Relaxed structures: amorphous SiO2/HfO2 with an oxide layer of 75% Be and 25% Mo

Each slab has the added oxide between SiO2 below and HfO2 above. Learned potentials melted, quenched and relaxed it. DFT then relaxed only its middle, for up to 12 steps.

A slab (Be6Hf24Mo2O108Si24), relaxed in r2SCAN:
164
Lattice="10.5 0 0 0 10.5 0 0 0 28" pbc="T T F"
O 5.556 5.339 5.077
O 2.915 6.08 5.104
O 3.831 10.454 5.116
O 4.749 7.971 5.197
O 6.627 9.704 5.22
O 1.243 9.675 5.351
O 7.293 3.114 5.629
Si 4.431 6.442 5.582
O 9.223 9.119 5.619
O 1.045 4.351 5.738
O 0.517 7.113 5.736
Si 5.069 9.499 5.656
Si 2.395 0.167 5.914
O 1.891 1.73 5.969
O 9.864 2.401 6.04
Si 1.555 5.878 5.993
Si 6.113 4.17 6.075
Si 0.204 8.68 6.127
Si 7.862 9.688 6.297
Si 0.844 2.901 6.474
O 4.822 3.277 6.548
Si 8.362 2.306 6.606
O 8.015 0.734 6.785
O 4.457 6.346 7.196
O 5.171 9.845 7.255
O 6.718 4.893 7.414
O 2.683 10.059 7.401
O 7.599 8.615 7.512
O 1.917 5.953 7.574
O 0.293 8.938 7.734
Si 4.509 2.993 8.127
O 8.348 3.036 8.077
O 0.941 3.118 8.087
Si 4.021 10.445 8.237
O 3.85 1.557 8.326
Si 3.371 5.82 8.259
Si 7.117 3.914 8.658
O 3.652 4.265 8.677
O 5.891 2.908 8.951
Si 7.742 8.491 9.12
Si 0.08 9.336 9.259
O 10.208 0.368 9.617
O 7.186 7.074 9.633
O 4.043 9.75 9.646
Si 0.769 3.27 9.676
O 9.275 8.501 9.663
O 3.404 6.49 9.785
O 6.963 9.715 9.861
O 0.881 4.825 10.031
O 1.476 9.034 10.007
O 7.476 4.585 10.053
O 9.834 2.765 10.293
O 1.926 2.445 10.459
Si 7.797 6.013 10.706
Si 2.833 9.522 10.678
Si 9.729 1.268 10.899
O 9.363 6.16 10.97
Si 0.314 5.6 11.345
Si 2.929 6.757 11.344
O 1.313 6.877 11.429
Si 7.212 10.093 11.427
O 8.278 0.82 11.465
O 2.704 0.267 11.63
O 3.531 8.323 11.571
Si 1.903 1.648 11.883
O 0.322 1.214 12.112
O 7.1 6.213 12.139
O 7.794 8.779 12.181
O 5.767 10.369 12.155
Be 4.809 9.056 12.469
O 0.382 4.702 12.667
O 3.282 6.018 12.731
O 2.642 2.378 13.071
Si 7.159 7.547 13.063
O 5.588 7.893 13.3
O 8.612 3.512 13.608
Be 10.18 3.719 13.598
O 4.055 9.611 13.728
O 6.211 2.135 13.936
Mo 5.283 0.545 14.223
Be 2.159 3.119 14.274
O 6.059 4.778 14.4
O 8.008 7.428 14.396
Be 4.514 8.265 14.365
O 0.624 3.048 14.621
Hf 2.41 6.057 14.598
Mo 7.209 3.6 14.727
O 0.578 6.766 14.764
O 2.947 4.181 15.139
O 6.403 10.149 15.095
O 3.653 7.46 15.285
O 4.041 0.967 15.368
O 8.385 5.045 15.68
Hf 9.405 7.007 15.718
Be 0.6 2.386 15.961
O 7.21 2.889 16.481
O 1.858 1.962 16.772
O 9.52 8.771 16.786
O 2.277 5.975 16.921
O 9.971 2.508 17.006
O 2.222 9.366 17.033
O 4.85 5.78 17.068
O 4.565 2.459 17.171
Hf 3.539 4.223 17.177
O 9.998 5.842 17.33
Hf 3.39 0.578 17.37
Hf 8.829 4.107 17.405
Hf 3.543 7.713 17.42
O 4.732 9.435 17.411
O 7.33 7.444 18.157
O 7.073 0.19 18.319
Hf 8.378 9.112 18.372
Hf 6.028 2.457 18.514
O 2.028 3.98 18.536
Be 5.65 10.118 18.477
Hf 0.783 2.229 18.596
Hf 0.993 5.788 18.614
Hf 6.069 5.976 18.644
Hf 0.933 9.329 18.627
O 7.281 4.202 18.662
O 2.004 7.573 18.845
O 2.03 0.605 18.931
O 9.947 0.336 18.974
O 4.732 0.791 19.041
O 10.068 4.023 19.106
O 4.779 4.085 19.051
O 4.657 7.37 19.098
O 9.925 7.886 19.157
O 0.695 2.338 20.717
O 5.945 2.338 20.715
O 0.696 5.838 20.719
O 5.946 5.84 20.717
O 0.699 9.333 20.722
O 5.946 9.336 20.718
O 3.418 2.346 20.911
O 8.667 2.337 20.909
O 3.417 5.849 20.913
O 8.668 5.841 20.913
O 3.418 9.344 20.912
O 8.67 9.338 20.912
Hf 4.533 0.594 21.198
Hf 9.784 0.589 21.2
Hf 4.533 4.097 21.199
Hf 9.783 4.089 21.2
Hf 4.535 7.595 21.201
Hf 9.787 7.59 21.204
Hf 1.948 2.344 22.301
Hf 7.196 2.337 22.299
Hf 1.947 5.845 22.305
Hf 7.198 5.839 22.302
Hf 1.95 9.342 22.306
Hf 7.199 9.338 22.302
O 0.652 0.594 22.674
O 3.094 0.596 22.724
O 5.901 0.592 22.674
O 8.343 0.588 22.724
O 0.652 4.095 22.675
O 3.094 4.096 22.725
O 5.902 4.093 22.673
O 8.343 4.087 22.723
O 0.656 7.589 22.68
O 3.099 7.597 22.732
O 5.906 7.59 22.675
O 8.348 7.59 22.73

A slab (Be6Hf24Mo2O108Si24), relaxed in r2SCAN:
164
Lattice="10.5 0 0 0 10.5 0 0 0 28" pbc="T T F"
O 7.792 6.409 5.104
O 9.318 0.576 5.218
O 5.131 6.697 5.212
O 0.735 9.336 5.242
O 4.4 3.028 5.294
O 6.5 4.325 5.257
O 9.634 3.344 5.388
O 7.236 1.981 5.543
O 1.735 3.892 5.479
O 2.828 7.731 5.501
O 10.344 5.91 5.595
Si 6.416 5.857 5.679
Si 8.843 1.992 5.878
Si 5.953 2.95 5.859
O 9.013 8.357 5.858
Si 0.259 4.372 5.999
Si 9.833 9.723 5.954
Si 9.035 6.769 6.06
Si 2.049 9.017 6.099
Si 3.193 3.701 6.207
O 2.794 10.474 6.207
Si 3.943 6.858 6.315
O 3.531 5.275 6.689
O 3.059 2.506 7.33
O 6.294 5.914 7.308
O 9.304 1.963 7.447
O 5.747 2.725 7.448
Si 2.815 0.906 7.559
O 0.318 4.396 7.626
O 8.743 6.346 7.632
O 4.352 7.884 7.551
O 1.593 8.544 7.582
O 9.842 10.011 7.554
Si 10.226 0.905 8.281
O 1.346 0.961 8.25
O 3.918 0.04 8.445
Si 7.461 5.685 8.41
O 7.516 4.09 8.727
Si 4.076 8.908 8.831
Si 6.394 2.948 8.942
O 1.089 6.584 8.974
Si 0.496 5.111 9.064
Si 1.365 8.149 9.124
O 9.621 1.052 9.737
O 2.814 8.456 9.741
O 7.124 1.635 9.94
O 5.189 3.339 9.873
O 1.528 4.217 9.921
O 7.373 6.366 9.891
O 5.266 8.686 9.855
O 0.238 8.952 9.948
O 7.584 9.476 9.871
O 9.669 5.248 9.985
Si 8.329 0.327 10.358
Si 8.664 6.158 10.881
Si 6.354 9.076 10.954
Be 6.119 1.395 11.154
Be 4.567 3.264 11.243
O 9.217 7.535 11.444
Si 1.927 4.372 11.479
Si 10.086 8.934 11.469
O 6.155 0.014 11.69
O 9.064 10.231 11.698
O 3.232 3.568 11.775
O 2.05 5.933 11.948
O 5.455 2.334 12.144
O 6.427 7.983 12.144
O 8.434 5.17 12.192
O 0.591 3.739 12.295
O 0.704 8.892 12.559
O 4.043 7.416 13.055
Mo 9.625 4.23 13.26
Si 2.756 6.509 13.315
Si 5.63 7.542 13.542
O 3.934 10.464 13.451
Mo 4.858 1.341 13.68
O 8.834 2.867 13.857
Be 0.493 8.324 13.941
O 6.064 6.103 14.09
O 3.749 2.497 14.331
O 3.009 5.201 14.282
O 1.613 7.219 14.272
O 10.247 5.128 14.618
O 5.819 8.62 14.743
O 6.212 1.143 14.841
O 9.83 8.593 14.851
Be 3.676 3.926 15.096
Be 5.646 5.67 15.483
Be 7.342 0.905 15.85
O 5.079 4.232 15.806
Hf 1.597 5.712 15.822
O 2.464 3.766 16.17
O 7.713 10.058 16.441
O 5.515 6.619 16.725
Hf 6.083 8.6 16.72
Hf 9.47 8.8 16.696
O 3.008 6.737 16.755
O 0.093 2.018 16.89
O 7.594 2.025 16.934
O 0.543 7.302 16.95
O 0.802 9.877 16.892
O 7.681 4.584 16.981
O 7.867 7.549 17.019
O 4.123 9.417 17.064
O 0.482 4.753 17.253
O 4.098 2.173 17.358
Hf 6.019 3.415 17.389
Hf 2.283 8.661 17.417
Hf 9.382 3.48 17.483
Si 2.823 3.221 17.674
Hf 0.553 0.819 18.385
Hf 4.256 6.245 18.439
O 3.205 4.562 18.465
Hf 7.533 6.148 18.477
O 6.054 10.057 18.453
O 9.362 10.139 18.519
Hf 4.285 0.513 18.586
Hf 7.695 0.705 18.602
O 5.842 4.871 18.724
Hf 0.31 6.19 18.687
O 2.041 2.345 18.815
O 2.416 10.223 18.797
O 5.959 2.073 19.025
O 9.216 4.933 18.962
O 2.339 7.392 19.046
O 5.877 7.473 19.022
O 9.352 7.463 19.037
O 9.278 2.202 19.061
O 0.608 1.034 20.681
O 4.106 1.035 20.681
O 7.607 1.036 20.682
O 0.608 6.286 20.673
O 4.109 6.287 20.673
O 7.61 6.287 20.674
O 0.609 3.561 20.871
O 4.105 3.561 20.868
O 7.607 3.563 20.87
O 0.608 8.813 20.87
O 4.113 8.814 20.87
O 7.612 8.815 20.867
Hf 2.357 2.444 21.163
Hf 5.856 2.447 21.16
Hf 9.357 2.446 21.162
Hf 2.361 7.698 21.153
Hf 5.861 7.698 21.154
Hf 9.359 7.697 21.156
Hf 0.61 5.034 22.258
Hf 4.107 5.034 22.256
Hf 7.608 5.034 22.258
Hf 0.609 10.281 22.264
Hf 4.111 10.281 22.264
Hf 7.61 10.282 22.264
O 2.356 1.074 22.639
O 5.854 1.079 22.636
O 9.36 1.077 22.636
O 2.357 6.327 22.626
O 5.859 6.329 22.628
O 9.361 6.327 22.63
O 2.359 3.884 22.688
O 5.856 3.888 22.682
O 9.357 3.886 22.685
O 2.361 9.132 22.683
O 5.863 9.135 22.686
O 9.357 9.133 22.688

A slab (Be6Hf24Mo2O108Si24), relaxed in r2SCAN:
164
Lattice="10.5 0 0 0 10.5 0 0 0 29" pbc="T T F"
O 3.676 7.601 5.487
O 3.082 10.198 5.62
O 5.307 5.463 5.702
O 2.122 2.226 5.783
O 2.661 4.949 5.777
O 0.123 4.007 5.978
O 5.762 9.239 5.993
Si 3.829 6.07 6.084
O 0.396 0.261 6.211
O 7.866 4.524 6.236
O 7.292 7.121 6.227
Si 4.127 9.036 6.166
O 8.884 2.026 6.336
Si 1.704 3.715 6.34
O 8.358 9.813 6.29
Si 1.979 0.696 6.359
Si 6.698 5.622 6.583
Si 9.169 3.607 6.661
Si 7.172 8.71 6.659
Si 9.377 0.523 6.789
O 3.804 6.419 7.667
O 4.008 9.13 7.782
O 1.901 3.538 7.943
O 2.336 0.606 7.954
O 6.119 5.39 8.135
O 9.402 3.874 8.246
O 7.287 8.563 8.293
O 9.405 0.626 8.416
O 8.967 6.445 8.53
Si 3.455 10.267 8.778
Si 4.685 5.792 8.858
Si 9.754 5.168 9.151
O 0.86 5.498 9.203
Si 8.414 7.812 9.204
O 4.608 0.813 9.301
Si 2.045 4.331 9.354
O 3.614 4.752 9.492
O 9.695 8.738 9.477
Si 9.676 10.333 9.754
O 5.157 6.82 10.028
O 2.84 9.644 10.11
O 0.552 0.377 10.281
O 7.701 7.372 10.582
O 1.675 3.411 10.655
O 9.247 4.778 10.692
O 8.501 0.103 10.805
Si 4.966 1.395 10.77
O 6.522 1.856 10.774
O 4.069 2.652 11.201
Si 6.214 7.179 11.209
Si 1.745 10.23 11.15
Si 7.711 1.2 11.652
Si 2.56 2.612 11.799
O 2.84 6.482 11.834
O 4.741 0.276 11.914
O 1.242 8.937 11.909
O 2.165 1.052 11.989
O 8.696 2.471 11.979
Si 8.866 4.049 12.041
O 5.916 8.541 12.005
O 6.265 5.96 12.281
Be 0.052 8.502 12.69
Si 5.754 9.923 12.827
O 7.106 0.368 12.901
O 0.245 7.035 13.1
O 2.395 3.289 13.244
Mo 2.054 6.981 13.248
O 8.692 4.736 13.399
O 9.871 9.59 13.507
O 4.63 4.489 13.702
Si 5.637 5.748 13.773
O 2.759 8.451 13.956
O 5.275 9.654 14.336
Si 3.177 4.171 14.383
O 2.324 5.601 14.421
O 4.904 7.033 14.38
Be 7.851 4.471 14.754
Be 4.147 8.437 14.751
O 6.729 5.536 14.967
Mo 10.2 10.183 15.155
O 7.835 3.106 15.308
O 8.736 0.642 15.428
O 1.075 0.731 15.359
Be 6.183 9.958 15.635
O 3.247 3.61 15.847
O 6.385 0.975 16.082
Si 7.805 1.823 16.218
O 3.966 8.219 16.279
O 10.37 8.844 16.267
O 6.611 8.732 16.41
Hf 5.598 6.883 16.501
O 3.527 0.518 16.604
Be 2.053 1.027 16.767
Be 4.954 1.123 16.961
O 8.67 2.001 17.581
O 4.729 5.397 17.629
O 1.66 2.344 17.658
O 4.951 2.448 17.791
O 9.007 4.835 17.807
O 7.109 6.705 17.835
Hf 3.423 3.758 17.912
Hf 3.473 9.339 17.924
O 1.53 10.385 17.887
O 1.562 4.896 18.011
O 5.334 10.423 18.138
Hf 10.429 3.637 18.272
O 8.675 9.786 18.264
Hf 0.076 8.983 18.448
O 1.99 7.94 18.62
O 4.892 7.922 18.594
Hf 6.825 8.862 18.553
O 10.113 7.254 19.257
Hf 8.445 5.996 19.369
Hf 8.535 1.043 19.523
Hf 1.527 6.199 19.521
Hf 1.721 1.184 19.575
Hf 5.208 1.373 19.607
O 10.337 2.163 19.648
Hf 5.369 6.181 19.557
O 6.975 2.2 19.708
O 3.313 2.475 19.691
O 3.425 5.289 19.901
O 3.337 10.306 19.893
O 10.404 4.846 19.997
O 6.844 4.893 20.015
O 7.031 7.509 20.047
O 0.055 10.158 20.037
O 6.886 10.237 20.075
O 1.648 0.875 21.66
O 5.148 0.878 21.654
O 8.639 0.877 21.657
O 1.65 6.127 21.665
O 5.153 6.129 21.666
O 8.642 6.128 21.668
O 1.653 3.598 21.853
O 5.149 3.601 21.858
O 8.648 3.601 21.856
O 1.651 8.848 21.856
O 5.154 8.847 21.859
O 8.65 8.847 21.856
Hf 3.401 4.714 22.147
Hf 6.899 4.717 22.15
Hf 10.401 4.714 22.145
Hf 3.403 9.961 22.14
Hf 6.901 9.963 22.14
Hf 10.4 9.962 22.141
Hf 1.65 2.125 23.243
Hf 5.149 2.123 23.243
Hf 8.647 2.127 23.242
Hf 1.652 7.377 23.248
Hf 5.153 7.376 23.253
Hf 8.65 7.378 23.252
O 3.403 0.827 23.613
O 6.896 0.83 23.614
O 10.393 0.83 23.613
O 3.401 6.08 23.622
O 6.898 6.08 23.63
O 10.402 6.08 23.62
O 3.398 3.27 23.672
O 6.899 3.272 23.672
O 10.402 3.27 23.665
O 3.402 8.522 23.67
O 6.904 8.525 23.675
O 10.401 8.523 23.671

A slab (Be6Hf24Mo2O108Si24), relaxed in r2SCAN:
164
Lattice="10.5 0 0 0 10.5 0 0 0 29" pbc="T T F"
O 2.317 4.683 5.498
O 4.77 3.497 5.691
O 10.159 4.002 5.66
O 4.715 6.122 5.769
O 7.372 3.883 6.05
Si 3.841 4.795 6.09
O 1.594 2.268 6.272
Si 1.159 3.825 6.286
O 6.919 7.622 6.302
O 6.469 1.469 6.524
O 2.811 0.039 6.644
Si 6.066 3.047 6.574
Si 8.874 3.632 6.612
O 8.157 9.908 6.645
Si 5.41 7.195 6.778
O 4.389 8.449 6.846
O 8.982 2.022 6.905
O 9.612 7.793 7.059
Si 7.846 0.887 7.201
Si 8.081 8.376 7.186
Si 2.26 1.358 7.42
Si 3.17 9.232 7.537
O 3.602 4.779 7.689
O 1.856 8.238 7.704
O 1.033 4.197 7.873
O 8.996 4.578 7.934
O 5.712 3.369 8.146
O 3.384 2.216 8.233
Si 0.318 7.854 8.18
O 5.585 6.609 8.293
O 1.217 0.791 8.523
Si 4.162 3.597 8.632
O 7.567 8.204 8.745
O 7.768 0.681 8.786
Si 10.361 4.846 8.787
O 3.718 9.927 8.914
O 0.245 6.421 8.953
O 10.392 9.069 9.156
Si 6.352 7.445 9.504
Si 0.399 0.06 9.677
O 9.921 1.304 10.014
O 4.045 4.084 10.126
O 5.603 0.787 10.216
Si 7.188 1.075 10.212
O 10.108 3.994 10.194
O 5.46 8.579 10.234
Si 4.641 9.976 10.237
O 7.711 2.626 10.394
Si 9.33 2.635 10.698
O 6.87 6.495 10.717
O 1.207 10.302 11.034
O 7.916 0.175 11.371
Si 4.037 4.708 11.6
O 3.761 10.14 11.572
O 3.539 6.276 11.661
O 5.565 4.712 12.165
Si 6.723 5.832 12.188
Si 2.272 9.946 12.172
O 9.338 2.24 12.306
O 3.065 3.795 12.468
O 8.155 5.055 12.533
O 2.101 8.381 12.54
Si 8.46 0.879 12.737
Si 2.959 7.089 12.972
O 2.008 0.42 13.445
O 6.545 6.821 13.457
O 7.191 1.228 13.598
O 9.474 10.367 13.606
O 0.082 3.928 13.818
O 2.034 6.084 13.818
O 4.148 7.555 13.951
Hf 2.091 4.178 14.13
Mo 8.928 4.48 14.104
Si 5.464 6.981 14.704
O 7.972 3.284 14.88
Be 7.194 1.742 15.007
Si 2.087 0.35 15.082
O 3.404 2.904 15.122
O 8.998 5.822 15.225
Be 4.367 1.675 15.364
O 5.259 5.554 15.448
O 1.017 9.595 15.418
Mo 9.624 10.02 15.445
O 3.616 0.332 15.519
O 8.917 8.449 15.65
O 8.472 0.793 15.79
O 5.901 8.103 15.789
O 1.271 1.564 15.89
O 5.865 1.732 15.868
O 1.602 4.389 16.113
Be 2.323 2.926 16.265
Be 9.006 6.946 16.404
Be 5.27 5.105 16.881
O 10.305 6.776 17.373
O 7.848 6.964 17.493
O 10.079 10.131 17.497
O 7.855 2.976 17.678
Hf 6.287 8.253 17.697
Hf 6.358 1.758 17.815
O 2.59 2.753 17.76
O 2.291 6.794 17.813
O 7.059 10.191 17.838
O 0.031 3.204 17.925
O 5.301 3.778 17.887
Hf 0.961 5.064 17.89
O 2.16 10.135 17.868
O 5.332 6.27 18.023
Hf 0.937 1.401 18.074
Hf 0.981 8.44 18.077
O 4.62 8.59 18.883
O 4.706 1.352 19.027
Be 5.891 4.987 19.004
Hf 8.613 10.188 19.226
Hf 3.711 3.228 19.316
Hf 8.939 3.186 19.258
Hf 3.654 6.677 19.287
Hf 8.774 6.704 19.272
Hf 3.495 10.23 19.333
O 9.917 1.295 19.446
O 9.934 5.077 19.377
O 9.957 8.44 19.406
O 2.21 4.864 19.542
O 7.414 1.439 19.739
O 7.339 4.998 19.668
O 7.381 8.363 19.696
O 2.173 1.403 19.786
O 2.192 8.421 19.766
O 4.653 4.956 19.965
O 3.293 3.175 21.381
O 8.544 3.173 21.384
O 3.288 6.683 21.379
O 8.54 6.672 21.383
O 3.295 10.174 21.377
O 8.546 10.167 21.384
O 0.768 3.176 21.573
O 6.02 3.174 21.578
O 0.764 6.676 21.572
O 6.015 6.674 21.575
O 0.769 10.175 21.572
O 6.02 10.174 21.577
Hf 1.885 1.425 21.862
Hf 7.135 1.423 21.87
Hf 1.882 4.927 21.863
Hf 7.132 4.926 21.869
Hf 1.884 8.425 21.861
Hf 7.134 8.424 21.868
Hf 4.548 3.173 22.965
Hf 9.8 3.173 22.965
Hf 4.545 6.675 22.963
Hf 9.798 6.674 22.965
Hf 4.548 10.172 22.962
Hf 9.803 10.171 22.964
O 3.256 1.426 23.334
O 8.509 1.425 23.34
O 3.253 4.929 23.334
O 8.507 4.926 23.338
O 3.255 8.43 23.334
O 8.507 8.423 23.341
O 0.449 1.422 23.385
O 5.697 1.423 23.391
O 0.447 4.925 23.388
O 5.693 4.924 23.391
O 0.449 8.424 23.388
O 5.696 8.422 23.39

A slab (Be6Hf24Mo2O108Si24), relaxed in r2SCAN:
164
Lattice="10.5 0 0 0 10.5 0 0 0 29" pbc="T T F"
O 1.498 8.148 5.462
O 4.139 8.991 5.592
O 9.318 9.075 5.564
O 6.758 9.815 5.831
O 3.448 6.298 5.882
Si 2.994 7.885 6.065
Si 0.307 8.926 6.253
O 0.81 10.486 6.356
Si 5.265 9.789 6.518
Si 8.231 9.89 6.49
O 5.073 0.924 6.692
O 8.931 0.849 6.882
O 4.364 3.748 6.923
O 0.397 2.699 7.134
Si 3.603 5.219 7.143
Si 0.012 1.104 7.245
Si 4.455 2.186 7.529
O 2.082 4.79 7.573
O 2.952 1.601 7.728
O 2.825 8.132 7.673
O 10.45 8.149 7.671
O 5.263 8.869 7.895
O 8.076 9.159 7.923
Si 1.056 3.74 8.243
O 4.382 6.175 8.25
O 8.307 6.559 8.342
Si 4.171 7.804 8.531
Si 9.045 8.014 8.501
O 0.596 0.721 8.743
O 5.297 2.321 8.928
O 6.665 4.502 9.043
O 10.365 4.466 9.049
Si 2.056 1.378 9.061
O 1.817 2.938 9.453
Si 7.589 5.73 9.562
Si 6.084 3.273 9.954
O 3.994 8.107 10.074
O 9.307 8.237 10.08
O 2.781 0.598 10.256
O 6.636 6.705 10.444
O 8.502 0.169 10.645
O 9.715 2.614 10.572
Si 9.927 4.211 10.569
O 7.172 2.346 10.653
O 8.585 5.111 10.686
Si 8.538 1.696 11.195
O 5.171 3.765 11.235
Si 8.82 9.224 11.265
O 0.409 4.729 11.747
Si 3.744 8.098 11.667
Si 3.003 0.516 11.853
Si 6.592 7.247 11.96
O 7.558 8.535 12.029
O 2.429 7.316 12.056
O 3.744 9.639 12.204
O 10.008 9.363 12.335
O 3.962 1.701 12.369
O 5.075 7.512 12.381
O 1.588 0.506 12.642
Si 4.843 3.032 12.648
O 8.777 1.717 12.747
O 7.034 6.126 13.112
Be 1.536 7.297 13.235
Si 0.428 4.565 13.366
Si 0.523 10.036 13.374
O 6.186 2.642 13.498
O 3.989 3.976 13.664
O 1.456 3.377 13.771
Be 9.041 2.649 13.879
O 9.49 4.125 13.927
O 1.113 5.955 14.003
O 1.227 8.682 13.995
O 10.299 0.406 14.545
O 7.518 9.983 14.568
Si 2.801 3.415 14.661
Mo 6.968 5.838 14.932
Si 6.699 2.533 15.046
O 8.264 2.093 15.156
Be 2.231 5.954 15.188
Be 2.154 8.57 15.219
O 3.105 1.987 15.278
O 2.981 7.277 15.3
O 8.372 6.516 15.514
O 6.612 4.097 15.633
O 5.624 6.682 15.63
Mo 8.748 10.489 15.573
O 2.592 4.564 15.843
Hf 4.177 0.387 15.897
O 5.254 9.206 15.918
O 5.804 1.6 15.957
Be 4.365 7.798 16.041
O 9.474 8.951 16.057
O 2.515 9.722 16.101
O 8.2 0.239 17.402
O 4.04 7.957 17.595
O 0.598 2.723 17.759
O 0.577 5.243 17.761
O 4.197 0.223 17.87
O 7.782 2.768 17.859
O 4.225 3.306 17.948
O 7.752 5.304 17.858
O 0.82 7.926 17.866
Hf 2.227 3.93 18.024
O 7.557 8.205 18.001
O 0.654 10.394 17.963
Hf 5.738 8.999 18.108
Hf 6.153 3.9 18.208
Hf 9.453 3.956 18.247
Hf 9.55 9.02 18.171
Hf 2.405 9.116 18.195
Hf 0.672 1.302 19.33
Hf 7.772 1.257 19.289
Hf 4.179 1.531 19.418
Hf 0.818 6.514 19.354
Hf 7.557 6.62 19.372
O 2.395 2.427 19.463
O 9.455 7.558 19.547
O 6.018 2.387 19.574
O 5.599 7.594 19.577
O 6.077 10.355 19.645
O 9.454 2.414 19.652
O 2.294 5.031 19.693
O 2.634 7.658 19.704
O 6.11 5.056 19.795
O 9.487 5.102 19.846
O 2.519 10.432 19.802
O 9.346 10.351 19.782
Be 4.118 7.218 20.107
O 0.712 1.047 21.449
O 4.197 1.039 21.443
O 7.716 1.041 21.448
O 0.713 6.296 21.443
O 4.213 6.292 21.447
O 7.694 6.295 21.448
O 0.707 3.773 21.646
O 4.206 3.763 21.63
O 7.701 3.769 21.636
O 0.712 9.019 21.636
O 4.21 9.015 21.638
O 7.713 9.019 21.645
Hf 2.459 4.886 21.927
Hf 5.951 4.888 21.931
Hf 9.454 4.884 21.929
Hf 2.46 10.137 21.929
Hf 5.959 10.13 21.927
Hf 9.463 10.138 21.935
Hf 0.708 2.3 23.032
Hf 4.204 2.299 23.024
Hf 7.704 2.302 23.026
Hf 4.209 7.548 23.03
Hf 7.708 7.548 23.032
Hf 0.711 7.552 23.026
O 2.455 1.008 23.404
O 5.954 1.008 23.391
O 9.461 1.01 23.406
O 2.461 6.259 23.398
O 5.954 6.256 23.409
O 9.456 6.259 23.395
O 5.951 3.449 23.455
O 9.45 3.449 23.454
O 2.461 3.451 23.455
O 2.459 8.701 23.456
O 5.958 8.698 23.457
O 9.464 8.698 23.458

A slab (Be6Hf24Mo2O108Si24), relaxed in r2SCAN:
164
Lattice="10.5 0 0 0 10.5 0 0 0 28" pbc="T T F"
O 9.98 6.447 5.013
O 8.835 9.25 5.034
O 8.344 1.584 5.44
O 1.002 4.284 5.359
Si 9.176 7.733 5.651
O 4.013 0.08 5.814
O 3.7 4.014 5.776
O 8.813 4.104 5.754
O 7.734 7.048 5.843
O 5.351 8.254 5.807
O 2.123 1.965 5.88
Si 10.143 5.045 5.853
Si 8.335 0.041 5.962
O 6.27 3.27 6.025
Si 2.203 3.553 6.185
O 1.362 9.98 6.238
Si 7.845 2.907 6.276
O 6.756 10.362 6.302
O 5.545 5.747 6.395
Si 5.262 9.753 6.431
Si 2.582 0.539 6.467
Si 6.294 7.138 6.524
Si 5.084 4.227 6.593
O 10.095 8.07 6.948
O 9.394 0.018 7.218
Si 0.196 9.522 7.303
O 10.331 5.324 7.455
O 1.98 3.914 7.773
O 7.871 2.614 7.891
O 4.989 9.603 8.018
O 2.798 0.661 8.066
O 6.611 7.559 8.072
O 4.756 4.007 8.162
Si 0.583 4.335 8.502
O 10.26 2.956 8.675
O 0.914 9.46 8.752
Si 5.925 8.691 8.989
Si 8.786 2.64 9.22
O 9.292 7.556 9.338
Si 2.003 0.144 9.385
O 7.217 9.422 9.646
Si 4.584 3.716 9.746
Be 0.153 8.259 9.7
O 8.751 1.195 9.933
O 0.752 5.04 9.962
O 0.822 0.958 10.114
O 3.688 2.398 10.083
O 5.227 7.927 10.219
Si 8.384 8.47 10.24
O 1.305 7.603 10.342
O 5.999 3.406 10.411
O 8.465 3.659 10.426
O 3.925 4.963 10.521
O 3.129 10.459 10.544
O 9.637 9.439 10.725
Si 9.914 0.55 10.823
Si 0.917 6.255 11.081
Si 3.553 1.359 11.321
Si 7.204 3.597 11.467
O 7.682 7.624 11.551
Si 5.795 7.715 11.728
Si 3.671 5.465 12.049
O 10.074 6.531 12.024
O 2.129 5.929 12.108
O 2.227 1.851 12.174
O 4.779 1.36 12.334
O 7.158 4.923 12.327
O 9.992 0.846 12.381
O 7.213 2.259 12.445
O 4.842 6.58 12.353
O 5.845 9.012 12.568
Si 8.99 7.396 12.878
O 3.772 4.394 13.246
Si 6.028 1.607 13.391
O 9.386 8.85 13.375
Be 9.895 10.256 13.54
Mo 1.154 1.826 13.641
O 10.451 3.106 13.592
O 3.187 9.784 13.569
Be 7.818 5.152 13.681
Be 5.874 9.417 13.992
O 8.324 6.562 14.066
O 6.339 0.311 14.245
O 0.759 0.237 14.311
Be 9.023 2.796 14.287
O 5.652 2.747 14.525
O 8.12 3.969 14.585
O 2.333 2.417 14.84
O 8.951 1.452 14.995
O 5.084 8.437 15.027
Hf 4.087 3.913 15.122
O 2.131 7.683 15.083
Mo 3.313 9.007 15.064
Be 6.837 3.615 15.394
O 5.836 4.991 15.62
O 3.444 5.438 16.425
O 3.082 10.318 16.359
O 7.3 2.866 16.752
O 0.141 5.619 16.79
Hf 5.307 6.644 16.791
Hf 9.017 1.588 16.927
O 3.603 2.83 16.872
O 0.235 2.855 16.879
O 7.12 7.661 16.873
O 0.108 8.124 16.857
O 0.253 0.396 16.985
Hf 1.818 6.78 17.101
Hf 9.015 6.873 17.096
O 3.676 7.876 17.062
Hf 1.925 1.542 17.196
O 8.549 10.404 18.015
O 5.441 10.348 18.117
O 5.464 5.284 18.247
O 8.621 5.261 18.214
Hf 0.102 4.199 18.327
Hf 7.031 3.872 18.429
Hf 3.679 4.102 18.406
Hf 6.982 9.177 18.404
Hf 0.168 9.449 18.366
Hf 3.732 9.403 18.412
O 1.933 5.287 18.534
O 2.056 0.095 18.662
O 1.898 2.772 18.844
O 8.905 2.756 18.832
O 1.788 8.025 18.794
O 8.949 7.963 18.823
O 5.34 2.851 18.946
O 5.37 7.907 18.89
O 0.123 3.907 20.498
O 3.622 3.906 20.501
O 7.127 3.91 20.503
O 0.128 9.156 20.51
O 3.637 9.159 20.509
O 7.133 9.161 20.513
O 0.129 1.382 20.692
O 3.628 1.383 20.698
O 7.129 1.387 20.705
O 0.128 6.635 20.696
O 3.628 6.636 20.696
O 7.128 6.637 20.703
Hf 1.877 2.501 20.983
Hf 5.377 2.501 20.989
Hf 8.88 2.502 20.986
Hf 1.879 7.752 20.991
Hf 5.38 7.753 20.995
Hf 8.88 7.755 20.996
Hf 0.126 5.165 22.081
Hf 3.625 5.166 22.082
Hf 7.127 5.167 22.087
Hf 0.13 10.42 22.088
Hf 3.63 10.418 22.09
Hf 7.13 10.419 22.094
O 1.877 1.069 22.514
O 5.376 1.069 22.518
O 8.883 1.07 22.515
O 1.875 3.876 22.451
O 5.375 3.876 22.456
O 8.877 3.877 22.455
O 1.877 6.316 22.512
O 5.374 6.315 22.518
O 8.879 6.317 22.516
O 1.882 9.127 22.46
O 5.38 9.129 22.465
O 8.88 9.128 22.468
